Relaxed structures from a DFT study of a regular Si-Si bond near the interface of SiO2 on Si(001)

They can include metastable forms and reference structures, such as a clean host or a free molecule. Learned potentials proposed many of the starting structures, and made any amorphous part.

A reaction's end (H7O86Si166, charge +1), relaxed in r2SCAN:
259
Lattice="12.1738 0 0 0 12.1738 0 -0.3008 0.1299 29.8115" pbc="T T T"
Si 9.349 11.249 0.102
O 3.812 1.397 0.194
O 5.916 6.061 0.192
Si 2.533 8.98 0.414
O 10.363 10.041 0.444
Si 2.262 0.931 0.524
Si 11.828 7.689 0.616
Si 7.091 10.594 0.602
Si 5.286 1.928 0.688
Si 11.912 3.906 0.729
Si 4.389 5.527 0.693
Si 9.571 3.256 0.881
O 9.891 0.265 1.041
Si 7.247 6.567 1.002
Si 2.333 10.998 1.683
Si 6.101 0.09 1.927
Si 1.109 2.423 1.948
Si 3.501 7.35 1.863
Si 10.908 9.419 1.887
Si 12.098 5.867 1.979
Si 7.168 8.67 1.982
Si 4.793 3.71 2.094
Si 8.406 4.878 2.104
Si 9.663 1.376 2.23
Si 0.507 10.417 3.147
Si 4.168 11.566 3.158
Si 2.895 3.123 3.338
Si 1.743 6.644 3.286
Si 5.302 8.002 3.286
Si 9.059 9.086 3.338
Si 7.798 0.682 3.437
Si 10.25 5.557 3.403
Si 11.579 1.779 3.455
Si 6.602 4.251 3.457
Si 3.534 1.211 4.586
Si 1.104 8.557 4.551
Si 10.874 3.672 4.704
Si 2.352 4.912 4.736
Si 5.986 6.168 4.675
Si 4.737 9.815 4.654
Si 8.441 10.957 4.675
Si 12.118 12.101 4.723
Si 7.193 2.452 4.82
Si 9.642 7.338 4.778
Si 1.766 0.597 6.032
Si 5.316 1.821 6.048
Si 11.512 7.972 6.035
Si 2.912 9.154 5.987
Si 6.593 10.363 6.023
Si 9.059 3.068 6.09
Si 0.512 4.302 6.064
Si 4.185 5.522 6.059
Si 7.795 6.729 6.082
Si 10.258 11.553 6.055
Si 9.664 1.224 7.409
Si 1.133 2.447 7.381
Si 4.768 3.671 7.4
Si 8.423 4.895 7.431
Si 12.091 6.133 7.405
Si 3.554 7.352 7.392
Si 7.196 8.556 7.426
Si 10.868 9.754 7.434
Si 2.346 10.96 7.399
Si 5.979 12.183 7.399
Si 7.818 0.633 8.747
Si 11.486 1.851 8.758
Si 2.946 3.072 8.754
Si 6.592 4.267 8.774
Si 10.263 5.518 8.764
Si 1.743 6.722 8.763
Si 5.377 7.935 8.781
Si 9.033 9.141 8.788
Si 0.52 10.388 8.774
Si 4.163 11.563 8.764
Si -0.083 0.048 10.132
Si 3.555 1.24 10.105
Si 7.226 2.453 10.127
Si 10.89 3.688 10.12
Si 2.363 4.894 10.126
Si 5.978 6.09 10.146
Si 1.114 8.543 10.109
Si 4.776 9.759 10.134
Si 8.427 10.993 10.116
Si 9.628 7.301 10.15
Si 1.739 0.655 11.495
Si 5.385 1.839 11.458
Si 9.055 3.099 11.48
Si 0.559 4.272 11.487
Si 4.161 5.49 11.533
Si 7.806 6.675 11.522
Si 11.47 7.921 11.473
Si 2.939 9.131 11.46
Si 6.603 10.39 11.477
Si 10.251 11.62 11.471
Si 9.674 1.293 12.834
Si -0.04 6.098 12.825
Si 7.181 8.544 12.806
Si 10.824 9.761 12.785
Si 2.325 10.956 12.784
Si 5.989 12.218 12.842
Si 1.181 2.478 12.904
Si 4.803 3.633 12.86
Si 8.438 4.861 12.932
Si 3.525 7.342 12.871
Si 8.983 9.191 14.138
Si 0.493 10.32 14.106
Si 4.135 11.546 14.146
Si 7.823 0.743 14.172
Si 11.491 1.896 14.223
Si 10.349 5.509 14.2
Si 5.367 7.973 14.185
Si 3.048 3.005 14.297
Si 6.572 4.221 14.294
Si 1.73 6.692 14.267
Si -0.105 12.15 15.435
Si 5.972 6.158 15.51
Si 9.716 7.396 15.457
Si 8.365 11.063 15.45
Si 3.589 1.097 15.64
Si 10.922 3.708 15.643
Si 2.507 4.885 15.612
Si 1.045 8.542 15.576
Si 4.768 9.778 15.569
Si 7.149 2.388 15.759
Si 7.94 6.581 16.674
Si 10.274 11.437 16.74
Si 1.773 0.103 16.821
Si 2.823 9.351 16.84
Si 6.437 10.925 16.792
Si 8.893 3.545 16.897
Si 0.682 4.321 16.93
Si 11.247 8.462 16.908
Si 5.539 1.049 17.009
Si 4.301 5.567 17.037
O 8.291 5.054 17.152
O 10.725 9.956 17.276
O 2.317 10.821 17.342
O 0.404 5.79 17.581
H 4.792 4.343 17.74
H 10.027 0.152 17.907
O 7.84 7.613 17.935
O 1.267 0.775 18.215
O 1.035 3.364 18.209
O 3.057 8.42 18.184
O 6.885 10.156 18.187
O 9.255 3.087 18.43
O 11.354 7.844 18.417
Si 4.134 7.298 18.674
Si 11.727 6.339 18.839
Si 7.021 8.673 18.829
O 10.391 5.458 18.985
O 5.527 8.078 18.981
Si 1.591 2.106 19.055
Si 4.614 1.363 19.208
O 3.203 2.208 19.241
Si 9.685 4.142 19.593
O 4.334 12.038 19.81
O 5.628 2.153 20.2
O 0.453 6.306 20.163
O 3.708 6.717 20.156
O 7.825 8.819 20.221
O 8.402 4.638 20.414
O 0.804 1.987 20.465
O 10.767 3.419 20.516
H 2.139 11.026 20.604
O 6.067 5.725 20.784
O 8.017 1.49 21.067
H 2.41 7.998 21.099
O 8.72 11.159 21.129
Si 3.474 11.406 21.056
O 10.607 0.876 21.152
Si 11.553 2.202 21.194
Si 4.712 6.362 21.4
Si 6.569 2.046 21.51
Si 7.276 4.934 21.504
Si 8.131 9.709 21.535
Si 9.118 0.455 21.646
Si 0.562 6.923 21.646
O 4.226 10.109 21.669
O 1.711 8.05 21.76
O 11.321 7.594 22.035
O 6.744 3.534 22.126
O 3.372 0.361 22.219
O 5.083 7.709 22.204
O 6.743 9.831 22.346
O 4.035 5.254 22.36
O 9.223 9.041 22.503
O 5.89 1.087 22.639
O 0.833 5.664 22.63
Si 5.248 9.271 22.582
O 11.804 2.656 22.729
O 7.8 5.865 22.727
Si 4.367 1.144 23.215
O 3.925 2.694 23.197
O 10.001 4.591 23.175
Si 10.414 8.227 23.193
O 9.024 0.554 23.265
Si 3.904 4.239 23.611
Si 11.024 3.53 23.843
Si 8.974 5.662 23.816
O 9.745 7.051 24.106
Si 1.107 5.316 24.172
O 11.337 9.141 24.173
O 4.973 9.438 24.183
O 2.486 4.513 24.329
O 11.304 0.255 24.443
Si 9.857 0.961 24.577
O 4.282 0.458 24.691
O 10.11 2.548 24.744
O -0.075 4.349 24.734
O 5.067 4.511 24.72
O 1.723 12.021 24.939
O 1.17 6.691 25.01
O 4.821 7.056 25.147
O 8.382 5.093 25.206
Si 5.439 8.521 25.433
O 7.073 8.509 25.568
Si 0.243 12.18 25.573
Si 3.108 0.117 25.751
Si 11.219 9.398 25.772
O 9.079 0.475 25.891
Si 4.969 5.631 25.884
O 9.616 9.468 26.012
O -0.209 10.761 26.259
O 0.325 1.331 26.543
Si 1.132 7.391 26.46
O 2.274 8.536 26.527
Si 8.106 9.299 26.531
O 11.868 8.15 26.602
O 2.925 1.406 26.728
Si 7.772 5.055 26.682
O 3.316 11.02 26.727
O 3.718 5.277 26.826
O 6.327 5.766 26.761
O 7.477 10.761 26.8
O 4.845 8.995 26.869
O 7.481 3.556 27.18
Si 8.286 12.118 27.166
Si 3.35 9.497 27.255
Si 1.565 1.937 27.439
O 1.752 3.559 27.597
O 1.378 6.214 27.57
O 7.252 1.036 27.741
O 8.842 5.843 27.658
Si 2.468 5.016 27.807
O 8.279 8.459 27.929
Si 7.279 2.513 28.392
O 9.318 11.755 28.359
Si 9.044 7.185 28.513
O 1.266 1.226 28.87
O 3.089 9.4 28.856
H -0.173 4.275 29.128
O 5.893 2.628 29.238
O 10.474 7.425 29.176
H 6.002 10.464 29.181
O 8.561 2.774 29.338
O 3.097 5.154 29.302
H 8.119 6.882 29.702
O 0.749 8.471 29.808

A reaction's end (H7O86Si166, charge +1), relaxed in r2SCAN:
259
Lattice="12.1738 0 0 0 12.1738 0 -0.3008 0.1299 29.8115" pbc="T T T"
Si 9.372 11.249 0.096
O 3.82 1.401 0.192
Si 2.487 8.971 0.394
Si 2.271 0.925 0.527
O 10.414 10.072 0.458
Si 11.769 7.681 0.625
Si 7.121 10.577 0.605
Si 5.303 1.915 0.676
Si 11.924 3.907 0.718
Si 4.372 5.512 0.684
Si 7.593 6.659 0.717
Si 9.583 3.267 0.873
O 9.895 0.292 1.01
Si 2.336 10.99 1.679
Si 3.536 7.37 1.834
Si 6.123 0.081 1.916
Si 1.126 2.431 1.94
Si 7.194 8.617 1.935
Si 10.922 9.431 1.905
Si 8.426 4.929 2.037
Si 12.119 5.866 1.971
Si 4.847 3.713 2.079
Si 9.677 1.386 2.213
Si 4.184 11.565 3.143
Si 0.522 10.421 3.155
Si 2.921 3.141 3.315
Si 1.775 6.636 3.262
Si 5.343 8.004 3.259
Si 9.06 9.09 3.324
Si 7.815 0.69 3.425
Si 11.594 1.782 3.445
Si 6.653 4.291 3.425
Si 10.265 5.559 3.382
Si 1.133 8.554 4.537
Si 3.556 1.221 4.563
Si 4.758 9.811 4.632
Si 10.884 3.676 4.689
Si 2.376 4.918 4.727
Si 6.004 6.18 4.661
Si 8.448 10.961 4.663
Si -0.04 12.109 4.72
Si 7.214 2.476 4.79
Si 9.658 7.342 4.759
Si 1.786 0.611 6.018
Si 5.338 1.836 6.025
Si 0.526 4.308 6.047
Si 11.531 7.971 6.017
Si 2.935 9.158 5.974
Si 6.604 10.368 6.013
Si 10.268 11.556 6.043
Si 9.072 3.074 6.08
Si 4.207 5.529 6.05
Si 7.814 6.737 6.07
Si 9.673 1.227 7.398
Si 1.146 2.455 7.37
Si 4.783 3.676 7.39
Si 8.436 4.901 7.42
Si -0.068 6.137 7.393
Si 3.571 7.358 7.384
Si 7.211 8.562 7.416
Si 10.884 9.756 7.418
Si 2.363 10.968 7.383
Si 5.992 12.195 7.382
Si 7.828 0.639 8.738
Si 11.497 1.857 8.746
Si 2.958 3.079 8.745
Si 6.605 4.273 8.766
Si 10.276 5.523 8.755
Si 1.756 6.728 8.753
Si 5.393 7.941 8.774
Si 9.049 9.146 8.777
Si 0.535 10.395 8.759
Si 4.177 11.573 8.752
Si -0.073 0.053 10.122
Si 3.564 1.246 10.097
Si 7.236 2.458 10.121
Si 10.9 3.693 10.112
Si 2.374 4.9 10.118
Si 5.989 6.095 10.139
Si 9.64 7.306 10.142
Si 1.125 8.551 10.098
Si 4.788 9.767 10.124
Si 8.438 10.998 10.107
Si 1.748 0.661 11.488
Si 5.393 1.845 11.454
Si 9.064 3.104 11.475
Si 0.568 4.278 11.48
Si 4.171 5.496 11.528
Si 7.816 6.681 11.516
Si 11.481 7.929 11.466
Si 2.95 9.139 11.451
Si 6.612 10.397 11.471
Si 10.261 11.627 11.464
Si 9.681 1.298 12.831
Si -0.033 6.104 12.82
Si 7.188 8.549 12.8
Si 10.832 9.768 12.779
Si 2.333 10.962 12.778
Si 5.995 12.223 12.838
Si 1.187 2.484 12.899
Si 4.808 3.638 12.858
Si 8.445 4.867 12.928
Si 3.532 7.348 12.864
Si 8.99 9.198 14.133
Si 0.5 10.327 14.102
Si 4.138 11.552 14.145
Si 7.829 0.748 14.17
Si 11.498 1.904 14.222
Si 10.354 5.516 14.197
Si 5.372 7.979 14.179
Si 3.051 3.011 14.296
Si 6.577 4.227 14.291
Si 1.737 6.698 14.262
Si 8.367 11.067 15.449
Si -0.1 12.156 15.433
Si 5.974 6.165 15.507
Si 9.719 7.403 15.454
Si 3.588 1.101 15.643
Si 10.924 3.715 15.645
Si 2.507 4.89 15.613
Si 1.05 8.548 15.572
Si 4.77 9.782 15.566
Si 7.152 2.393 15.759
Si 7.94 6.59 16.67
Si 10.277 11.443 16.735
Si 1.772 0.105 16.829
Si 2.827 9.353 16.841
Si 6.438 10.928 16.792
Si 8.893 3.553 16.898
Si 0.683 4.326 16.936
Si 11.252 8.468 16.904
Si 5.539 1.052 17.011
Si 4.303 5.571 17.037
O 8.291 5.062 17.148
O 10.731 9.963 17.272
O 2.321 10.823 17.345
O 0.409 5.788 17.602
H 4.796 4.344 17.735
H 10.031 0.159 17.902
O 7.836 7.619 17.933
O 1.259 0.769 18.226
O 1.035 3.357 18.206
O 3.058 8.42 18.186
O 6.88 10.158 18.188
O 9.246 3.103 18.437
O 11.36 7.852 18.415
Si 4.133 7.297 18.68
Si 11.721 6.348 18.847
Si 7.017 8.676 18.832
O 10.379 5.476 18.987
O 5.524 8.077 18.992
Si 1.581 2.103 19.063
Si 4.608 1.361 19.211
O 3.193 2.199 19.251
Si 9.675 4.16 19.598
O 4.34 12.034 19.815
O 5.615 2.161 20.203
O 0.431 6.319 20.182
O 3.703 6.714 20.164
O 7.821 8.821 20.225
O 8.399 4.653 20.431
O 0.789 2.002 20.474
O 10.759 3.442 20.522
H 2.144 11.014 20.596
O 6.057 5.721 20.791
O 10.593 0.887 21.135
O 8.003 1.489 21.06
H 2.394 7.984 21.117
O 8.715 11.16 21.128
Si 3.472 11.406 21.058
Si 11.533 2.215 21.198
Si 4.706 6.364 21.41
Si 6.558 2.046 21.51
Si 7.266 4.937 21.517
Si 8.127 9.711 21.538
Si 9.109 0.459 21.637
Si 0.546 6.916 21.673
O 4.221 10.12 21.7
O 1.71 8.027 21.794
O 6.739 3.531 22.133
O 11.315 7.594 22.08
O 3.353 0.374 22.206
O 5.077 7.713 22.207
O 4.041 5.262 22.389
O 6.739 9.834 22.351
O 9.217 9.044 22.508
O 5.877 1.084 22.636
O 0.809 5.643 22.642
Si 5.248 9.271 22.596
O 11.752 2.66 22.741
O 7.768 5.87 22.747
Si 4.353 1.141 23.209
O 3.921 2.693 23.202
Si 10.393 8.23 23.224
O 9.019 0.566 23.255
O 9.937 4.584 23.264
Si 3.898 4.233 23.627
Si 10.987 3.519 23.879
Si 8.916 5.683 23.867
O 9.71 7.061 24.131
Si 1.087 5.294 24.184
O 11.297 9.144 24.219
O 4.985 9.42 24.203
O 2.476 4.505 24.338
O 11.286 0.232 24.451
Si 9.84 0.94 24.584
O 4.262 0.445 24.679
O 10.096 2.523 24.787
O -0.087 4.323 24.752
O 5.051 4.483 24.762
O 1.701 11.998 24.942
O 1.139 6.665 25.029
O 4.867 7.024 25.151
O 8.264 5.191 25.264
Si 5.453 8.502 25.45
O 7.078 8.478 25.607
Si 0.222 12.157 25.583
Si 3.092 12.269 25.741
Si 11.189 9.385 25.823
O 9.044 0.433 25.876
Si 4.934 5.611 25.909
O 9.597 9.444 26.096
O -0.228 10.752 26.289
O 0.31 1.313 26.549
Si 1.105 7.373 26.474
O 2.268 8.498 26.518
O 11.859 8.141 26.636
Si 8.086 9.264 26.609
O 2.911 1.381 26.725
O 3.316 10.989 26.701
Si 7.727 5.072 26.764
O 3.653 5.302 26.821
O 7.449 10.738 26.824
O 6.22 5.715 26.925
O 4.829 8.95 26.883
O 7.468 3.538 27.166
Si 3.333 9.472 27.243
Si 8.273 12.087 27.169
Si 1.553 1.91 27.439
O 1.736 3.536 27.596
O 1.333 6.199 27.596
O 7.257 1.019 27.752
Si 2.418 5 27.807
O 8.725 5.855 27.78
O 8.186 8.455 28.012
O 9.327 11.735 28.346
Si 7.292 2.499 28.387
H 5.766 6.031 28.784
Si 8.802 7.16 28.769
O 3.05 9.391 28.84
O 1.27 1.204 28.873
H -0.157 4.279 29.119
O 5.899 2.635 29.226
H 6.025 10.476 29.181
O 8.57 2.781 29.329
O 3.098 5.135 29.29
O 10.325 7.418 29.287
O 5.685 6.182 29.756
O 0.703 8.459 29.803

A reaction's end (H7O86Si166, charge +1), relaxed in HSE06:
259
Lattice="12.1738 0 0 0 12.1738 0 -0.3008 0.1299 29.8115" pbc="T T T"
O 1.043 8.345 0.03
Si 9.357 11.263 0.125
O 3.819 1.386 0.235
O 5.921 6.072 0.224
Si 2.526 8.984 0.429
O 10.375 10.067 0.481
Si 2.267 0.932 0.554
Si 11.819 7.698 0.642
Si 7.102 10.601 0.63
Si 5.293 1.923 0.711
Si 4.392 5.534 0.704
Si 11.912 3.911 0.766
Si 9.572 3.269 0.918
Si 7.248 6.575 1.032
O 9.879 0.289 1.055
Si 2.334 10.998 1.706
Si 3.5 7.355 1.875
Si 10.91 9.429 1.915
Si 6.104 0.09 1.954
Si 1.111 2.425 1.975
Si 12.096 5.876 2.004
Si 7.172 8.679 2.008
Si 4.794 3.714 2.103
Si 8.409 4.888 2.136
Si 9.661 1.385 2.254
Si 0.513 10.418 3.17
Si 4.169 11.565 3.176
Si 1.746 6.649 3.3
Si 5.3 8.007 3.299
Si 2.899 3.128 3.353
Si 10.252 5.565 3.427
Si 9.061 9.089 3.361
Si 7.799 0.684 3.46
Si 11.581 1.778 3.473
Si 6.599 4.254 3.472
Si 3.535 1.214 4.595
Si 1.108 8.559 4.567
Si 10.876 3.674 4.715
Si 2.354 4.915 4.747
Si 5.985 6.173 4.684
Si 4.736 9.816 4.669
Si 8.441 10.959 4.693
Si 12.118 12.101 4.74
Si 7.191 2.456 4.834
Si 9.643 7.343 4.799
Si 1.768 0.6 6.039
Si 11.515 7.975 6.047
Si 2.912 9.156 5.998
Si 6.592 10.363 6.034
Si 5.314 1.822 6.056
Si 9.059 3.072 6.097
Si 0.514 4.304 6.07
Si 4.186 5.526 6.067
Si 7.793 6.731 6.091
Si 10.258 11.554 6.068
Si 9.663 1.227 7.413
Si 1.133 2.449 7.384
Si 4.767 3.672 7.403
Si 8.422 4.897 7.434
Si 12.091 6.134 7.409
Si 3.554 7.353 7.398
Si 7.195 8.557 7.432
Si 10.868 9.756 7.441
Si 2.345 10.963 7.404
Si 5.978 12.185 7.403
Si 7.816 0.635 8.746
Si 11.485 1.854 8.757
Si 2.945 3.073 8.753
Si 6.591 4.268 8.772
Si 10.263 5.519 8.763
Si 1.742 6.722 8.763
Si 5.377 7.935 8.783
Si 9.033 9.141 8.789
Si 0.519 10.391 8.776
Si 4.162 11.565 8.764
Si -0.085 0.052 10.128
Si 3.553 1.241 10.101
Si 7.225 2.454 10.123
Si 10.889 3.689 10.116
Si 2.362 4.894 10.121
Si 5.977 6.089 10.141
Si 9.627 7.3 10.146
Si 1.112 8.544 10.104
Si 4.774 9.76 10.13
Si 8.426 10.995 10.111
Si 5.384 1.84 11.45
Si 2.937 9.131 11.45
Si 1.737 0.657 11.487
Si 9.053 3.099 11.471
Si 0.558 4.271 11.478
Si 4.16 5.489 11.524
Si 7.805 6.672 11.514
Si 11.469 7.922 11.464
Si 6.601 10.393 11.467
Si 10.249 11.623 11.463
Si 9.671 1.294 12.823
Si 4.799 3.632 12.849
Si -0.042 6.097 12.809
Si 7.179 8.544 12.787
Si 10.823 9.763 12.769
Si 2.321 10.957 12.768
Si 5.989 12.22 12.829
Si 1.179 2.478 12.894
Si 8.435 4.858 12.921
Si 3.523 7.341 12.854
Si 8.98 9.195 14.115
Si 0.491 10.319 14.088
Si 4.132 11.548 14.123
Si 7.82 0.746 14.159
Si 11.489 1.895 14.209
Si 10.347 5.506 14.18
Si 1.728 6.69 14.246
Si 5.365 7.973 14.161
Si 3.045 3.006 14.284
Si 6.568 4.218 14.279
Si 9.712 7.398 15.424
Si 8.365 11.063 15.429
Si -0.107 12.146 15.416
Si 5.969 6.159 15.485
Si 4.765 9.78 15.536
Si 3.586 1.093 15.618
Si 10.918 3.707 15.625
Si 2.501 4.888 15.593
Si 1.046 8.539 15.553
Si 7.139 2.386 15.745
Si 7.938 6.587 16.642
Si 10.275 11.426 16.718
Si 1.774 0.093 16.797
Si 2.828 9.346 16.811
Si 6.432 10.924 16.758
Si 8.885 3.551 16.872
Si 0.681 4.314 16.913
Si 11.246 8.452 16.875
Si 5.529 1.037 16.991
Si 4.3 5.566 17.009
O 8.29 5.06 17.113
O 10.729 9.945 17.24
O 2.321 10.813 17.31
O 0.401 5.769 17.584
H 4.787 4.338 17.704
H 10.03 0.132 17.89
O 7.841 7.624 17.897
O 3.074 8.412 18.147
O 1.273 0.759 18.193
O 1.049 3.338 18.168
O 6.87 10.153 18.15
O 9.233 3.096 18.407
O 11.342 7.829 18.379
Si 4.145 7.293 18.648
Si 11.713 6.333 18.823
Si 7.023 8.677 18.797
Si 1.592 2.09 19.031
O 10.381 5.45 18.975
O 5.538 8.066 18.954
Si 4.605 1.336 19.202
O 3.202 2.19 19.228
Si 9.673 4.136 19.576
O 4.31 12.024 19.817
O 3.722 6.716 20.132
O 5.633 2.112 20.186
O 0.423 6.317 20.155
O 7.829 8.836 20.185
O 0.79 1.978 20.432
O 8.402 4.634 20.409
O 10.751 3.396 20.484
H 2.124 11.021 20.64
O 6.08 5.738 20.785
O 8.012 1.47 21.089
H 2.401 7.981 21.058
O 8.723 11.151 21.142
Si 3.463 11.404 21.077
O 10.602 0.867 21.151
Si 11.546 2.192 21.171
Si 4.715 6.362 21.383
Si 6.56 2.029 21.505
Si 7.275 4.925 21.497
Si 8.126 9.7 21.516
Si 0.551 6.947 21.628
Si 9.121 0.444 21.659
O 1.696 8.077 21.703
O 4.22 10.116 21.697
O 11.321 7.616 22.037
O 6.728 3.525 22.096
O 3.368 0.365 22.232
O 5.057 7.705 22.202
O 4.04 5.243 22.328
O 6.735 9.808 22.32
O 9.205 9.019 22.485
O 5.878 1.093 22.647
O 0.844 5.699 22.615
Si 5.245 9.261 22.586
O 11.801 2.658 22.7
O 7.796 5.831 22.736
Si 4.359 1.15 23.226
O 3.92 2.698 23.205
O 10.004 4.585 23.176
Si 10.397 8.226 23.19
O 9.045 0.545 23.278
Si 3.908 4.248 23.592
Si 11.037 3.527 23.825
Si 8.975 5.647 23.819
O 9.735 7.042 24.091
Si 1.115 5.332 24.151
O 11.302 9.144 24.18
O 4.997 9.426 24.189
O 2.495 4.537 24.305
O 11.317 0.259 24.467
Si 9.871 0.963 24.588
O 4.274 0.471 24.704
O 10.132 2.548 24.736
O -0.056 4.351 24.7
O 5.069 4.531 24.696
O 1.176 6.694 25.005
O 1.725 12.021 24.963
O 8.402 5.085 25.22
O 4.821 7.063 25.18
Si 5.442 8.525 25.455
O 7.072 8.521 25.609
Si 0.247 12.173 25.598
Si 3.108 0.122 25.769
Si 11.215 9.389 25.78
O 9.093 0.488 25.906
Si 4.974 5.624 25.881
O 9.62 9.449 26.051
O -0.211 10.75 26.264
Si 1.144 7.388 26.455
O 2.277 8.537 26.535
O 0.333 1.313 26.58
O 11.88 8.142 26.596
Si 8.109 9.306 26.566
Si 7.783 5.055 26.691
O 6.333 5.751 26.749
O 3.313 11.023 26.741
O 2.927 1.404 26.752
O 3.733 5.239 26.823
O 7.499 10.776 26.822
O 4.837 9.01 26.88
O 7.495 3.566 27.209
Si 8.308 12.131 27.186
Si 3.343 9.502 27.267
Si 1.571 1.932 27.466
O 1.758 3.555 27.62
O 1.402 6.208 27.556
O 8.837 5.865 27.665
O 7.281 1.052 27.762
Si 2.484 5.008 27.809
O 8.271 8.469 27.965
Si 7.291 2.524 28.419
O 9.33 11.762 28.383
Si 9.037 7.193 28.535
O 1.279 1.232 28.9
O 3.073 9.405 28.866
H -0.178 4.276 29.164
O 10.459 7.432 29.209
H 6.009 10.469 29.213
O 5.903 2.613 29.263
O 3.115 5.171 29.3
O 8.56 2.806 29.373
H 8.114 6.864 29.718
